Relaxed surfaces of HgP2Cs4 (R-3m)

Miller indices refer to the conventional cell with roughly a = 6.1 Å, c = 28.0 Å. A slab's termination, or an adsorbate's site, needn't be the most stable one. Unless it was free, the lattice is the bulk crystal's, which may come from another functional.

A (0001) slab (8 Cs, 2 Hg and 4 P atoms), relaxed in r2SCAN+rVV10:
14
Lattice="6.1383 0 0 -3.0692 5.316 0 0 0 32.8047" pbc="T T F"
Cs 0 0 8.186
P 0 3.544 9.307
Cs 3.069 1.772 10.438
Hg 0 3.544 11.699
Cs 0 0 13.107
P 0 3.544 14.095
Cs 3.069 1.772 15.246
Cs 0 3.544 17.559
P 3.069 1.772 18.71
Cs 0 0 19.698
Hg 3.069 1.772 21.106
Cs 0 3.544 22.367
P 3.069 1.772 23.498
Cs 0 0 24.618

A (10-11) slab (12 Cs, 3 Hg and 6 P atoms), relaxed in r2SCAN+rVV10:
21
Lattice="6.1383 0 0 -3.0692 9.5416 0 0 0 30.8131" pbc="T T F"
Cs 3.069 1.247 8.145
Cs 0 5.754 9.099
P 0 2.355 9.748
Hg 3.069 9.517 10.094
P 3.069 7.187 10.6
Cs 3.069 3.822 11.342
Cs 0 8.581 12.148
Cs 0 1.943 13.394
Cs 3.069 6.752 14.316
P 3.069 3.336 14.981
Hg 3.069 0.987 15.407
P 0 8.18 15.832
Cs 0 4.764 16.497
Cs 0 0.031 17.419
Cs 3.069 2.935 18.665
Cs 0 7.694 19.471
P 0 4.33 20.213
Hg 0 2 20.719
P 3.069 9.161 21.065
Cs 3.069 5.762 21.714
Cs 3.069 0.727 22.668

A (1 0 -1 10) slab (20 Cs, 5 Hg and 10 P atoms), relaxed in r2SCAN+rVV10 with the first 21 atoms held:
35
Lattice="6.1383 0 0 0 20.0473 0 0 0 30.8978" pbc="T T F"
Cs 0 8.135 12.504
P 3.069 6.086 12.588
Cs 0 3.989 12.763
Hg 0 11.902 12.963
Cs 0 19.815 13.162
P 3.069 17.718 13.338
Cs 0 15.669 13.421
Cs 3.069 12.834 14.99
P 0 10.785 15.074
Cs 3.069 8.687 15.249
Hg 3.069 16.601 15.449
Cs 3.069 4.467 15.648
P 0 2.369 15.824
Cs 3.069 0.32 15.907
Cs 0 17.533 17.477
P 3.069 15.484 17.56
Cs 0 13.386 17.736
Hg 0 1.252 17.935
Cs 0 9.166 18.135
P 3.069 7.068 18.31
Cs 0 5.019 18.394
Cs 0 6.567 8.154
Cs 0 10.634 8.206
P 3.069 8.521 8.475
Hg 3.069 7.194 10.467
Cs 3.069 15.098 10.672
P 0 13.071 10.881
Cs 3.069 10.913 11.115
Cs 3.069 2.242 19.782
P 0 0.083 20.017
Cs 3.069 18.104 20.225
Hg 3.069 5.96 20.431
P 3.069 4.633 22.423
Cs 0 2.52 22.692
Cs 0 6.587 22.744

A (10-14) slab (16 Cs, 4 Hg and 8 P atoms), relaxed in r2SCAN+rVV10:
28
Lattice="6.1383 0 0 0 11.7534 0 0 0 33.5646" pbc="T T F"
Cs 0 8.675 8.025
P 3.069 10.372 9.099
Cs 0 0.575 9.677
Hg 3.069 8.39 10.439
Cs 0 4.771 11.194
P 3.069 6.56 11.977
Cs 3.069 11.621 12.497
Cs 0 8.563 12.647
P 0 1.878 13.098
Cs 3.069 3.758 13.942
Hg 0 0.04 14.631
Cs 3.069 7.844 15.395
P 0 9.905 16.093
Cs 0 3.251 16.604
Cs 3.069 11.708 16.961
P 3.069 5.054 17.472
Cs 0 7.115 18.17
Hg 3.069 3.166 18.934
Cs 0 11.201 19.622
P 3.069 1.327 20.466
Cs 3.069 6.396 20.917
Cs 0 3.338 21.068
P 0 8.4 21.587
Cs 3.069 10.188 22.371
Hg 0 6.57 23.125
Cs 3.069 2.631 23.887
P 0 4.587 24.465
Cs 3.069 6.284 25.539
